Relaxed point defects in Sn3GeO8 (Immm)

Each is one defect in a periodic cell, named by the atoms that it adds and removes. Nearby atoms may have rearranged, and its site needn't be the most stable one. Unless it was free, the lattice is the bulk crystal's, which may come from another functional.

One interstitial H atom (Ge8HO64Sn24, charge +1), loosely relaxed in r2SCAN:
97
Lattice="6.2383 6.609 -6.6272 6.2383 6.609 6.6272 6.2383 -6.609 -6.6272" pbc="T T T"
O 12.471 1.355 -9.956
Sn 10.904 0.004 -9.947
O 11.024 3.309 -8.699
O 13.931 3.284 -8.696
O 7.902 0.01 -7.883
O 10.813 0.001 -7.87
Sn 7.795 3.246 -6.681
O 9.346 4.654 -6.652
O 6.255 -4.635 -6.578
Sn 7.795 -3.305 -6.628
O 9.358 -1.979 -6.643
Ge 9.354 -0.012 -6.642
Sn 12.459 -0.003 -6.583
O 6.225 1.99 -6.611
O 9.369 1.955 -6.629
O 12.473 1.997 -6.614
Sn 10.925 3.308 -6.631
Sn 14.034 3.298 -6.622
O 12.482 4.608 -6.639
O 15.592 4.65 -6.641
O 7.903 -0.009 -5.402
O 10.792 -0.013 -5.382
O 10.808 6.582 -5.409
O 14.147 6.605 -5.384
O 17.048 6.594 -5.4
O 7.878 6.385 -5.315
H 7.912 5.398 -5.197
O 4.789 -3.289 -4.562
O 7.69 -3.294 -4.561
O 4.79 3.342 -4.56
O 11.02 3.325 -4.559
O 13.926 3.309 -4.554
O 7.704 3.447 -4.598
O 9.347 1.323 -3.352
O 6.253 1.371 -3.365
O 9.341 7.919 -3.365
Ge 6.238 -3.285 -3.314
Sn 9.355 -3.29 -3.317
O 3.126 -1.292 -3.28
O 6.245 -1.331 -3.314
O 9.351 -1.293 -3.314
Sn 4.689 0.015 -3.342
Sn 7.801 0.013 -3.329
Sn 10.902 0.012 -3.333
O 3.125 1.309 -3.304
O 12.474 1.344 -3.305
Ge 6.236 3.326 -3.316
Sn 9.361 3.319 -3.311
Ge 12.477 3.31 -3.313
Sn 15.594 3.312 -3.316
O 6.246 5.293 -3.282
O 9.328 5.329 -3.295
O 12.469 5.27 -3.31
O 15.588 5.311 -3.312
Sn 10.904 6.61 -3.325
Sn 14.033 6.617 -3.32
O 15.594 7.92 -3.328
O 12.464 7.953 -3.337
Sn 7.786 6.663 -3.153
O 4.782 3.295 -2.069
O 7.69 3.302 -2.084
O 11.025 3.296 -2.065
O 13.929 3.293 -2.064
O 11.02 9.903 -2.073
O 13.928 9.898 -2.092
O 4.622 0.018 -1.281
O 7.905 0.013 -1.257
O 10.774 0.016 -1.273
O 1.674 0.022 -1.21
O 7.901 6.63 -1.168
O 10.797 6.621 -1.249
Ge 3.198 -0.002 -0.093
Sn 12.415 -0.008 -0.075
Sn 6.264 -0.002 -0.001
Ge 9.342 0 -0.004
O 3.104 1.919 0.046
O 6.24 1.998 0.004
O 9.355 1.961 0.003
Sn 4.682 3.295 -0.002
Sn 7.795 3.309 -0.005
Sn 10.919 3.295 0.003
O 6.235 4.608 -0.011
O 9.36 4.649 -0.001
O 12.473 4.596 -0.016
Ge 9.368 6.609 0.035
Sn 12.475 6.595 -0.021
O 9.362 8.569 0.026
Sn 10.917 9.919 -0.002
O 12.495 11.216 -0.032
O 10.822 6.597 1.24
O 7.906 6.601 1.271
O 4.78 3.319 2.063
O 7.688 3.322 2.062
Ge 6.232 3.307 3.299
Sn 9.362 3.313 3.298
O 6.234 5.276 3.339
Sn 7.804 6.614 3.321

One interstitial H atom (Ge8HO64Sn24, charge -1), loosely relaxed in r2SCAN:
97
Lattice="6.2383 6.609 -6.6272 6.2383 6.609 6.6272 6.2383 -6.609 -6.6272" pbc="T T T"
Sn 10.91 -0.001 -9.974
O 12.477 1.337 -9.972
Sn 9.359 3.307 -9.933
Ge 12.477 3.293 -9.897
Sn 15.595 3.307 -9.934
O 11.001 3.22 -8.679
O 13.953 3.22 -8.68
O 7.878 -0.001 -7.884
O 10.833 0 -7.907
O 9.374 -1.977 -6.668
Ge 9.4 0.001 -6.689
O 9.374 1.977 -6.67
O 6.239 -4.604 -6.621
Sn 7.798 -3.296 -6.621
O 6.239 -2.001 -6.621
O 6.239 2 -6.617
O 12.477 2.003 -6.626
Sn 7.799 3.296 -6.621
Sn 10.92 3.309 -6.624
Sn 14.034 3.309 -6.624
O 6.239 4.604 -6.623
O 12.477 4.605 -6.617
O 9.353 4.652 -6.62
O 15.602 4.652 -6.621
Sn 6.239 0 -6.494
O 8.099 0.005 -5.438
O 10.848 0 -5.399
O 7.903 6.608 -5.404
O 10.823 6.609 -5.393
O 14.132 6.608 -5.394
O 17.052 6.608 -5.404
H 6.24 -0.031 -4.658
O 11.02 3.287 -4.556
O 13.934 3.288 -4.556
O 4.792 -3.276 -4.547
O 7.684 -3.275 -4.547
O 4.791 3.28 -4.548
O 7.686 3.28 -4.548
Sn 4.734 -0.003 -3.376
Sn 7.743 -0.003 -3.377
O 3.142 -1.303 -3.297
O 9.336 -1.303 -3.298
Sn 10.893 0 -3.333
O 3.142 1.301 -3.296
O 9.334 1.301 -3.297
O 12.477 1.336 -3.307
Sn 3.121 3.3 -3.306
Ge 6.239 3.316 -3.273
Sn 9.356 3.3 -3.306
Ge 12.477 3.296 -3.312
O 6.239 5.272 -3.343
O 9.364 5.306 -3.338
O 12.477 5.25 -3.34
O 15.59 5.306 -3.338
Sn 7.806 6.609 -3.347
Sn 10.929 6.608 -3.316
Sn 14.025 6.608 -3.316
O 9.365 7.91 -3.339
O 15.59 7.91 -3.339
O 12.477 7.967 -3.34
O 6.238 -1.436 -3.015
O 6.239 1.432 -3.04
O 11.027 3.303 -2.066
O 13.927 3.304 -2.067
O 4.765 3.384 -2.053
O 7.713 3.384 -2.053
O 11.028 9.913 -2.067
O 13.927 9.913 -2.067
O 1.664 0 -1.258
O 4.555 0.003 -1.259
O 7.922 0.002 -1.26
O 10.813 0.001 -1.258
O 7.883 6.609 -1.279
O 10.837 6.609 -1.257
Sn 6.239 0 -0.052
Ge 9.316 6.61 -0.062
Ge 3.129 0.001 -0.016
Ge 9.349 0 -0.016
O 3.114 1.959 0.009
O 6.239 2.004 0.009
O 9.363 1.958 0.009
Sn 4.683 3.3 0.002
Sn 7.796 3.3 0.003
Sn 10.917 3.313 0.007
O 6.239 4.607 0.001
O 9.342 4.633 -0.041
Sn 6.239 6.609 -0.005
O 9.342 8.587 -0.041
Sn 10.917 9.905 0.006
O 7.868 6.609 1.228
O 10.616 6.614 1.189
O 4.782 3.32 2.071
O 7.695 3.321 2.071
Ge 6.239 3.313 3.315
O 6.239 5.273 3.321
Sn 7.823 6.609 3.295
Sn 6.239 6.609 6.601

One interstitial Li atom (Ge21LiO168Sn63, charge +1), relaxed in r2SCAN:
253
Lattice="-6.2383 0 -13.2545 0 13.2179 6.6272 15.5958 -3.3045 -3.3136" pbc="T T T"
O 7.906 -0.004 -14.507
O 6.239 -1.998 -13.261
O 9.359 -1.962 -13.257
Ge 3.12 -0.004 -13.271
Sn 6.238 0.002 -13.27
Ge 9.357 -0.004 -13.261
O 3.118 1.953 -13.266
O 6.238 2 -13.259
O 9.352 1.957 -13.256
Ge -3.129 -0.006 -13.226
Sn 0.01 -0.007 -13.22
O -4.581 -0.004 -12.007
O -1.668 -0.004 -11.993
O 1.68 -0.004 -12.009
O 4.572 -0.002 -12.024
O 7.901 -0.002 -12.021
O -4.784 3.301 -11.189
O -1.453 3.292 -11.186
O 1.455 3.296 -11.187
O 4.786 3.298 -11.187
O 7.691 3.304 -11.187
Sn 4.677 0.005 -9.962
Sn 7.802 0.001 -9.962
O 3.127 -1.303 -9.942
O 6.234 -1.341 -9.945
O 9.356 -1.302 -9.944
Sn -1.565 -0.004 -9.926
Sn 1.569 -0.004 -9.939
Sn 10.912 0 -9.943
O -3.121 1.297 -9.939
O 0.005 1.335 -9.936
O 3.119 1.302 -9.932
O 6.239 1.344 -9.936
O 9.355 1.304 -9.941
Sn -3.121 3.294 -9.94
Ge 0.001 3.296 -9.942
Sn 3.122 3.302 -9.942
Ge 6.24 3.31 -9.942
Sn 9.357 3.305 -9.942
O -3.12 5.292 -9.946
O -0.002 5.256 -9.948
O 3.125 5.301 -9.939
O 6.237 5.269 -9.942
O 9.36 5.306 -9.941
Sn -4.679 6.592 -9.939
Sn -1.568 6.592 -9.94
Sn 1.567 6.59 -9.938
Sn 4.675 6.613 -9.941
Sn 7.803 6.609 -9.94
O 0.002 7.932 -9.919
O 3.109 7.912 -9.936
O 9.358 7.912 -9.938
O 6.239 7.954 -9.941
O -4.788 3.304 -8.699
O -1.452 3.298 -8.698
O 1.454 3.308 -8.699
O 4.786 3.307 -8.697
O 7.693 3.31 -8.698
O 11.024 3.306 -8.696
O -1.45 9.916 -8.694
O 1.44 9.948 -8.702
O 4.782 9.915 -8.705
O 7.692 9.915 -8.705
O -1.663 -0.001 -7.864
O 1.677 -0.034 -7.867
O 4.569 -0.003 -7.875
O 7.905 -0.022 -7.886
O 10.808 0 -7.874
O -4.574 6.604 -7.871
O -1.667 6.607 -7.873
O 1.665 6.605 -7.87
O 4.571 6.615 -7.871
O 7.906 6.61 -7.87
O 10.813 6.611 -7.862
Sn 6.251 0.027 -6.671
O 3.116 1.982 -6.652
O 9.349 -1.955 -6.622
O 12.472 -2.002 -6.627
Sn 0 0.006 -6.623
Ge 9.362 0.007 -6.631
Sn 12.477 -0.002 -6.631
Ge 3.118 0.056 -6.644
O -3.12 1.96 -6.628
O 0.01 2.002 -6.634
O 6.242 2.019 -6.643
O 9.351 1.962 -6.632
O 12.478 1.998 -6.63
Sn -1.556 3.3 -6.629
Sn 1.552 3.324 -6.632
Sn 4.687 3.321 -6.629
Sn 7.797 3.321 -6.63
Sn 10.923 3.302 -6.628
O -3.118 4.644 -6.627
O -0.007 4.613 -6.63
O 6.239 4.622 -6.624
O 3.121 4.657 -6.622
O 9.363 4.652 -6.627
Ge -3.12 6.604 -6.627
Sn -0.004 6.612 -6.627
Ge 3.118 6.617 -6.628
Sn 6.239 6.62 -6.629
Ge 9.357 6.612 -6.621
O -3.12 8.571 -6.633
O -0.001 8.612 -6.637
O 3.113 8.579 -6.634
O 6.24 8.616 -6.63
O 9.355 8.571 -6.626
Sn -4.684 9.913 -6.606
Sn -1.558 9.909 -6.607
Sn 1.55 9.918 -6.631
Sn 4.684 9.917 -6.643
Sn 7.796 9.917 -6.639
Sn 10.918 9.909 -6.617
O -0.008 11.217 -6.627
O -3.115 11.255 -6.625
O 3.115 11.256 -6.632
O -1.663 0.004 -5.381
O 1.683 0.01 -5.388
O 7.892 -0.002 -5.398
O 10.808 0.003 -5.388
O 4.587 0.118 -5.365
O -1.667 6.616 -5.382
O 1.664 6.617 -5.382
O 4.571 6.622 -5.383
O 7.903 6.613 -5.38
O 10.809 6.613 -5.375
O -1.45 3.296 -4.561
O 1.455 3.316 -4.563
O 4.783 3.297 -4.556
O 7.689 3.321 -4.56
O 11.023 3.3 -4.56
O 1.439 9.918 -4.561
O 4.787 9.917 -4.576
O 7.7 9.918 -4.563
O 11.022 9.912 -4.551
O -1.453 9.915 -4.545
O 6.151 -1.326 -3.431
O 9.349 -1.311 -3.33
O 12.471 -1.342 -3.321
Sn -1.56 0.007 -3.315
Sn 1.578 -0.03 -3.323
Sn 7.789 -0.024 -3.331
Sn 10.907 0.005 -3.324
Sn 14.038 -0.002 -3.321
O 0.018 1.332 -3.319
O 3.08 1.336 -3.283
O 9.339 1.296 -3.321
O 12.475 1.343 -3.317
O 6.275 1.382 -3.286
Ge 0 3.301 -3.317
Sn 3.111 3.342 -3.315
Ge 6.245 3.343 -3.311
Sn 9.357 3.302 -3.316
Ge 12.476 3.304 -3.315
O 0 5.269 -3.322
O 3.125 5.328 -3.316
O 6.232 5.282 -3.312
O 9.361 5.306 -3.316
O 12.478 5.266 -3.312
Sn -1.564 6.609 -3.312
Sn 1.559 6.618 -3.312
Sn 4.676 6.634 -3.319
Sn 7.809 6.612 -3.313
Sn 10.915 6.611 -3.308
O -3.119 7.913 -3.31
O 3.114 7.926 -3.309
O 9.357 7.92 -3.303
O 0 7.96 -3.303
O 6.247 7.964 -3.315
O 12.482 7.951 -3.307
Sn -3.119 9.912 -3.299
Ge -0.001 9.918 -3.298
Sn 3.109 9.92 -3.349
Ge 6.247 9.92 -3.343
Sn 9.357 9.918 -3.303
Ge 12.475 9.912 -3.309
O -3.12 11.912 -3.308
O 0.004 11.876 -3.31
Sn 4.68 0.16 -3.212
O -1.452 3.298 -2.075
O 1.451 3.321 -2.071
O 4.781 3.296 -2.07
O 7.694 3.331 -2.069
O 11.021 3.3 -2.072
O 13.93 3.308 -2.069
O -1.449 9.919 -2.057
O 1.473 9.936 -2.058
O 4.784 9.912 -2.108
O 7.672 9.948 -2.059
O 11.022 9.916 -2.065
O 1.685 -0.034 -1.256
O 7.885 -0.023 -1.257
O 10.806 -0.005 -1.257
O 4.573 0.002 -1.207
O -1.664 6.613 -1.243
O 1.663 6.582 -1.246
O 4.576 6.618 -1.245
O 7.907 6.592 -1.244
O 10.809 6.615 -1.24
O 14.145 6.607 -1.24
Sn 4.678 9.753 -0.102
O 3.111 1.95 0
O 0.001 1.994 -0.012
O 6.243 1.987 -0.006
Sn 1.548 3.301 -0.002
Sn 4.681 3.28 0.004
Sn 7.798 3.296 -0.003
Sn 10.922 3.304 -0.003
Sn 14.03 3.307 -0.001
O -0.004 4.607 0.001
O 3.125 4.631 -0.003
O 6.232 4.586 0.001
O 9.358 4.645 0.007
O 12.475 4.611 0.001
Sn 0 6.611 0.001
Ge 3.112 6.571 -0.004
Sn 6.246 6.572 -0.001
Ge 9.357 6.613 0.002
Sn 12.476 6.612 0.003
O 3.082 8.532 -0.03
O 0.019 8.617 0.007
O 6.278 8.577 -0.033
O 9.339 8.582 0.004
O 12.481 8.611 -0.002
Sn -1.549 9.909 0.009
Sn 1.568 9.937 0.016
Sn 7.779 9.944 0.008
Sn 10.918 9.907 0
O 0.009 11.224 0.016
O 3.206 11.239 0.118
O 6.139 11.213 0.119
O 1.668 6.593 1.245
O 4.574 6.617 1.241
O 7.902 6.599 1.247
O 10.807 6.617 1.246
O 14.144 6.609 1.246
Li 4.664 11.566 1.656
O 4.77 9.797 2.051
O 1.465 9.917 2.084
O 7.674 9.904 2.072
O 11.02 9.91 2.066
O 13.931 9.911 2.063
O 3.218 11.918 3.193
O 3.115 7.894 3.328
O 0.006 7.952 3.317
Ge -0.005 9.907 3.317
Ge 6.238 9.86 3.328
Sn 9.357 9.908 3.308
Ge 12.477 9.915 3.307
O 0.008 11.869 3.307
Sn 3.105 9.885 3.358
O 1.452 9.936 4.572
Sn 0 13.213 6.616

One interstitial B atom (BGe8O64Sn24, charge +3), loosely relaxed in r2SCAN:
97
Lattice="6.2383 6.609 -6.6272 6.2383 6.609 6.6272 6.2383 -6.609 -6.6272" pbc="T T T"
Sn 10.898 0.019 -9.964
O 12.469 1.335 -9.943
Sn 9.341 3.253 -9.892
Ge 12.47 3.265 -9.939
O 11.015 3.337 -8.684
O 13.921 3.308 -8.71
O 7.944 0.015 -7.925
O 10.805 0.003 -7.895
O 9.365 -1.975 -6.669
O 6.239 -4.612 -6.628
Sn 7.806 -3.333 -6.62
O 6.229 -2.03 -6.572
Ge 9.383 -0.005 -6.641
Sn 12.457 0.015 -6.637
O 9.33 1.973 -6.607
O 12.451 2.005 -6.641
Sn 10.91 3.316 -6.611
Sn 13.988 3.31 -6.633
Sn 7.81 3.351 -6.581
O 6.212 4.588 -6.584
O 12.463 4.627 -6.612
O 9.361 4.669 -6.617
O 15.527 4.694 -6.649
Ge 9.347 6.619 -6.605
Sn 12.487 6.628 -6.602
O 6.169 1.943 -6.252
O 7.909 -0.037 -5.428
O 10.809 -0.007 -5.394
O 7.892 6.611 -5.39
O 10.807 6.622 -5.379
O 14.154 6.63 -5.413
O 17.042 6.609 -5.409
B 5.456 1.681 -4.942
O 4.779 2.976 -4.69
O 7.679 -3.317 -4.566
O 13.941 3.27 -4.554
O 4.771 -3.312 -4.533
O 11.037 3.307 -4.549
O 7.705 3.378 -4.512
O 6.181 1.418 -3.655
Sn 9.342 -3.319 -3.355
Sn 7.826 -0.049 -3.363
O 9.336 1.297 -3.354
O 15.637 5.244 -3.394
O 6.227 5.289 -3.357
Sn 14.05 6.558 -3.369
O 6.242 -1.333 -3.326
O 9.376 -1.326 -3.319
Sn 10.915 -0.003 -3.332
O 12.468 1.34 -3.314
Sn 3.089 3.249 -3.276
Sn 9.407 3.303 -3.297
Ge 12.478 3.288 -3.306
O 12.48 5.249 -3.282
O 9.362 5.313 -3.272
Sn 7.814 6.639 -3.345
Sn 10.924 6.602 -3.329
O 9.376 7.909 -3.293
O 12.489 7.922 -3.302
O 15.575 7.881 -3.329
Sn 4.623 -0.164 -3.177
O 3.143 1.25 -3.25
Ge 6.353 3.463 -3.185
O 4.834 3.297 -2.134
O 13.922 3.3 -2.055
O 11.035 9.865 -2.112
O 7.748 3.301 -2.019
O 11.035 3.299 -2.045
O 13.885 9.855 -2.01
O 10.798 -0.02 -1.262
O 7.863 0.057 -1.299
O 7.865 6.608 -1.284
O 1.665 -0.035 -1.245
O 4.59 0.006 -1.206
O 10.822 6.642 -1.191
Sn 10.833 10.054 -0.157
Sn 12.556 6.515 -0.136
Ge 9.284 6.669 -0.091
O 9.354 8.605 -0.072
Ge 9.345 0.048 -0.036
Sn 12.469 0.01 -0.019
O 3.137 1.955 -0.029
O 6.254 2.024 -0.024
O 9.347 1.99 -0.009
Sn 4.696 3.307 0
Sn 10.917 3.286 0.025
O 6.247 4.624 -0.023
Sn 7.809 3.346 0.059
O 9.401 4.726 0.076
O 7.925 6.673 1.22
O 10.991 6.998 1.393
O 4.79 3.289 2.057
O 7.697 3.284 2.101
Ge 6.242 3.284 3.289
O 6.234 5.249 3.305
O 9.298 5.255 3.251
Sn 7.772 6.608 3.306

One interstitial Cl atom (ClGe8O64Sn24, charge -1), loosely relaxed in r2SCAN:
97
Lattice="6.2383 6.609 -6.6272 6.2383 6.609 6.6272 6.2383 -6.609 -6.6272" pbc="T T T"
Sn 10.877 0.092 -9.962
Sn 9.364 -3.264 -9.898
O 12.478 1.39 -9.944
Sn 9.345 3.336 -9.898
Ge 12.477 3.295 -9.893
Sn 15.609 3.336 -9.898
O 10.999 3.255 -8.656
O 13.955 3.256 -8.655
O 7.882 0.006 -7.865
O 10.838 0.033 -7.897
O 9.397 -1.998 -6.699
Ge 9.395 -0.028 -6.687
O 6.239 -4.584 -6.609
Sn 7.804 -3.279 -6.602
O 6.238 -1.988 -6.594
Sn 12.477 0.008 -6.607
O 9.344 1.954 -6.605
O 12.477 2.006 -6.605
Sn 7.78 3.296 -6.604
Sn 10.906 3.296 -6.595
Sn 14.048 3.297 -6.595
O 6.239 4.627 -6.551
O 9.33 4.63 -6.557
O 12.476 4.578 -6.562
O 15.625 4.63 -6.557
Ge 9.366 6.598 -6.623
Sn 12.477 6.579 -6.591
Ge 15.588 6.597 -6.623
Sn 6.238 0.023 -6.437
O 8.128 -0.241 -5.447
O 10.84 0.011 -5.382
O 10.809 6.609 -5.355
O 14.146 6.608 -5.355
O 7.911 6.663 -5.389
O 17.043 6.665 -5.389
O 4.764 -3.294 -4.529
O 7.712 -3.292 -4.529
O 6.238 0.72 -4.494
O 4.819 3.31 -4.508
O 7.657 3.31 -4.508
O 11.008 3.289 -4.528
O 13.945 3.291 -4.528
Sn 4.681 -0.077 -3.418
Sn 7.796 -0.079 -3.419
O 6.238 5.44 -3.428
O 9.365 5.353 -3.358
O 15.59 5.354 -3.355
O 3.09 -1.291 -3.252
O 9.388 -1.292 -3.253
Sn 10.905 0.044 -3.312
O 3.176 1.325 -3.28
O 9.3 1.324 -3.28
O 12.477 1.374 -3.288
Sn 9.35 3.344 -3.27
Ge 12.477 3.321 -3.295
Ge 6.238 3.624 -3.296
O 12.476 5.266 -3.335
Sn 10.936 6.63 -3.282
Sn 14.017 6.63 -3.282
Sn 7.839 6.699 -3.334
O 9.396 7.955 -3.299
O 12.477 7.991 -3.313
O 15.557 7.955 -3.299
O 6.238 -1.448 -3.158
Cl 6.246 1.592 -2.271
O 11.026 3.324 -2.049
O 13.927 3.326 -2.048
O 4.751 3.658 -2.031
O 7.725 3.664 -2.031
O 11.031 9.961 -2.041
O 13.924 9.962 -2.041
O 7.877 6.641 -1.269
O 4.541 -0.134 -1.217
O 7.937 -0.14 -1.215
O 1.659 0.006 -1.24
O 10.818 0.006 -1.24
O 10.832 6.615 -1.238
O 9.319 4.61 -0.071
Ge 9.321 6.581 -0.06
O 12.477 8.622 -0.14
Sn 12.477 0.02 -0.006
O 3.141 1.958 -0.03
O 9.335 1.958 -0.031
Sn 4.697 3.309 0.043
Sn 7.78 3.31 0.042
Sn 10.911 3.329 0.025
O 9.372 8.563 0.023
Sn 10.936 9.905 0.024
O 6.238 4.621 0.054
O 6.239 2 0.305
O 10.588 6.368 1.181
O 7.876 6.619 1.245
O 4.771 3.371 2.108
O 7.706 3.372 2.108
Ge 6.239 3.346 3.336
O 6.238 5.31 3.336
Sn 7.811 6.652 3.315

One interstitial Cl atom (ClGe8O64Sn24, charge +1), loosely relaxed in r2SCAN:
97
Lattice="6.2383 6.609 -6.6272 6.2383 6.609 6.6272 6.2383 -6.609 -6.6272" pbc="T T T"
Sn 12.478 0.007 -13.245
Sn 9.368 -3.281 -9.901
Sn 10.858 0.1 -9.939
O 12.477 1.393 -9.903
Ge 12.477 3.265 -9.914
O 10.987 3.307 -8.673
O 13.967 3.308 -8.673
O 7.899 -0.024 -7.885
O 10.812 0.012 -7.871
Sn 7.801 -3.315 -6.609
O 6.239 -2.018 -6.59
O 9.34 -1.94 -6.576
Ge 9.357 0.002 -6.637
Sn 12.476 0.029 -6.607
O 6.238 1.987 -6.607
O 9.328 1.953 -6.616
O 12.477 2.012 -6.643
Sn 7.78 3.3 -6.587
Sn 10.903 3.289 -6.603
Sn 14.051 3.29 -6.603
O 12.476 4.562 -6.553
Sn 12.478 6.543 -6.617
Ge 9.359 6.599 -6.63
Ge 15.596 6.599 -6.631
O 6.238 4.615 -6.549
O 9.332 4.633 -6.544
O 15.623 4.633 -6.546
O 7.927 -0.053 -5.417
O 10.808 0.052 -5.373
O 7.921 6.686 -5.384
O 10.834 6.664 -5.398
O 14.122 6.662 -5.398
O 17.034 6.688 -5.384
O 4.752 -3.33 -4.537
O 7.723 -3.329 -4.537
O 4.835 3.333 -4.477
O 7.641 3.332 -4.476
O 11.001 3.261 -4.533
O 13.952 3.263 -4.533
O 6.239 0.994 -3.866
O 9.482 -1.354 -3.361
Sn 4.596 -0.219 -3.38
Sn 7.88 -0.22 -3.38
O 9.367 5.339 -3.394
O 15.587 5.34 -3.391
O 6.238 5.498 -3.445
O 6.238 -1.455 -3.292
Sn 10.926 0.056 -3.303
O 3.199 1.29 -3.262
O 9.277 1.289 -3.262
O 12.477 1.38 -3.272
Sn 9.347 3.327 -3.274
Ge 12.476 3.313 -3.305
Ge 6.239 3.737 -3.283
O 12.475 5.243 -3.35
Sn 10.936 6.596 -3.32
Sn 14.017 6.595 -3.32
Sn 7.857 6.708 -3.311
O 9.421 7.925 -3.28
O 12.476 7.944 -3.281
O 15.531 7.925 -3.28
Sn 9.393 9.891 -3.282
Ge 12.477 9.934 -3.28
Sn 15.561 9.891 -3.281
Cl 6.238 1.63 -2.281
O 11.018 3.327 -2.054
O 13.935 3.33 -2.053
O 4.751 3.713 -2.015
O 7.728 3.713 -2.015
O 11.044 9.931 -2.035
O 13.911 9.931 -2.035
O 4.545 -0.176 -1.256
O 7.933 -0.179 -1.256
O 10.815 6.587 -1.258
O 1.663 -0.016 -1.238
O 10.815 -0.015 -1.238
O 7.902 6.622 -1.244
O 6.241 2.028 -0.156
O 3.165 1.975 -0.069
O 9.315 1.976 -0.071
O 12.479 2.003 -0.007
Sn 10.917 3.293 0.018
Sn 4.666 3.384 0.046
Sn 7.814 3.384 0.045
O 9.38 4.669 0.049
Ge 9.357 6.611 -0.01
Sn 12.476 6.589 -0.025
O 9.386 8.562 0.012
Sn 10.934 9.908 0.041
O 6.239 4.643 0.117
O 10.787 6.554 1.21
O 7.907 6.659 1.253
O 4.81 3.256 2.085
O 7.667 3.256 2.085
O 6.238 5.296 3.309
O 9.233 5.255 3.265
Sn 7.789 6.665 3.324

One interstitial Cl atom (ClGe8O64Sn24, atomic moments summing to 0.9 μB), loosely relaxed in r2SCAN:
97
Lattice="6.2383 6.609 -6.6272 6.2383 6.609 6.6272 6.2383 -6.609 -6.6272" pbc="T T T"
Sn 10.872 0.091 -9.953
Sn 9.366 -3.272 -9.897
O 12.477 1.389 -9.933
Sn 9.337 3.309 -9.902
Ge 12.477 3.278 -9.9
O 10.996 3.269 -8.66
O 13.959 3.27 -8.66
O 7.889 0 -7.879
O 10.824 0.027 -7.886
Ge 9.374 -0.015 -6.667
Sn 6.239 -6.596 -6.626
O 6.239 -4.595 -6.609
Sn 7.804 -3.299 -6.604
O 6.238 -2.004 -6.603
O 9.367 -1.969 -6.636
Sn 12.477 0.018 -6.608
O 9.336 1.953 -6.601
O 12.477 2.007 -6.609
Sn 7.784 3.302 -6.595
Sn 10.905 3.291 -6.596
Sn 14.05 3.292 -6.596
O 6.239 4.62 -6.56
O 9.335 4.633 -6.564
O 12.477 4.573 -6.563
O 15.62 4.633 -6.563
Ge 9.362 6.601 -6.628
Sn 12.477 6.566 -6.59
Ge 15.592 6.601 -6.627
Sn 6.238 0.001 -6.55
O 8.017 -0.162 -5.439
O 10.816 0.024 -5.381
O 10.814 6.628 -5.374
O 14.141 6.627 -5.374
O 7.915 6.666 -5.388
O 17.039 6.667 -5.388
O 4.763 -3.301 -4.53
O 7.714 -3.299 -4.53
O 4.821 3.33 -4.499
O 7.655 3.33 -4.499
O 11.005 3.28 -4.529
O 13.948 3.281 -4.529
O 6.236 0.855 -4.276
Sn 4.644 -0.137 -3.379
Sn 7.833 -0.138 -3.38
O 9.367 5.347 -3.369
O 15.587 5.348 -3.367
O 6.238 5.461 -3.429
O 9.423 -1.32 -3.301
Sn 10.913 0.049 -3.311
O 3.185 1.31 -3.276
O 9.291 1.309 -3.275
O 12.477 1.373 -3.291
Sn 9.348 3.337 -3.27
Ge 12.476 3.318 -3.299
Ge 6.238 3.666 -3.297
O 12.477 5.255 -3.341
Sn 10.938 6.615 -3.302
Sn 14.016 6.615 -3.302
Sn 7.843 6.699 -3.326
O 9.403 7.939 -3.3
O 15.55 7.94 -3.3
O 12.477 7.97 -3.31
Sn 9.379 9.917 -3.275
O 6.238 -1.449 -3.201
Cl 6.246 1.624 -2.302
O 11.024 3.319 -2.049
O 13.929 3.32 -2.049
O 4.747 3.68 -2.019
O 7.729 3.685 -2.019
O 11.038 9.939 -2.035
O 13.917 9.94 -2.035
O 7.891 6.636 -1.258
O 10.825 6.61 -1.252
O 4.55 -0.144 -1.233
O 7.929 -0.148 -1.232
O 1.661 0.001 -1.242
O 10.816 0.001 -1.242
O 12.477 8.607 -0.052
O 3.151 1.966 -0.045
O 9.325 1.966 -0.047
Sn 4.683 3.346 0.047
Sn 7.794 3.346 0.047
Sn 10.911 3.31 0.023
O 9.348 4.64 -0.009
Ge 9.341 6.594 -0.04
O 9.38 8.562 0.027
Sn 10.932 9.91 0.032
O 6.239 2.011 0.143
O 6.238 4.636 0.087
O 10.698 6.445 1.188
O 7.899 6.631 1.246
O 4.786 3.322 2.103
O 7.691 3.323 2.103
Ge 6.239 3.335 3.342
O 6.238 5.304 3.325
O 9.293 5.289 3.328
Sn 7.802 6.657 3.316
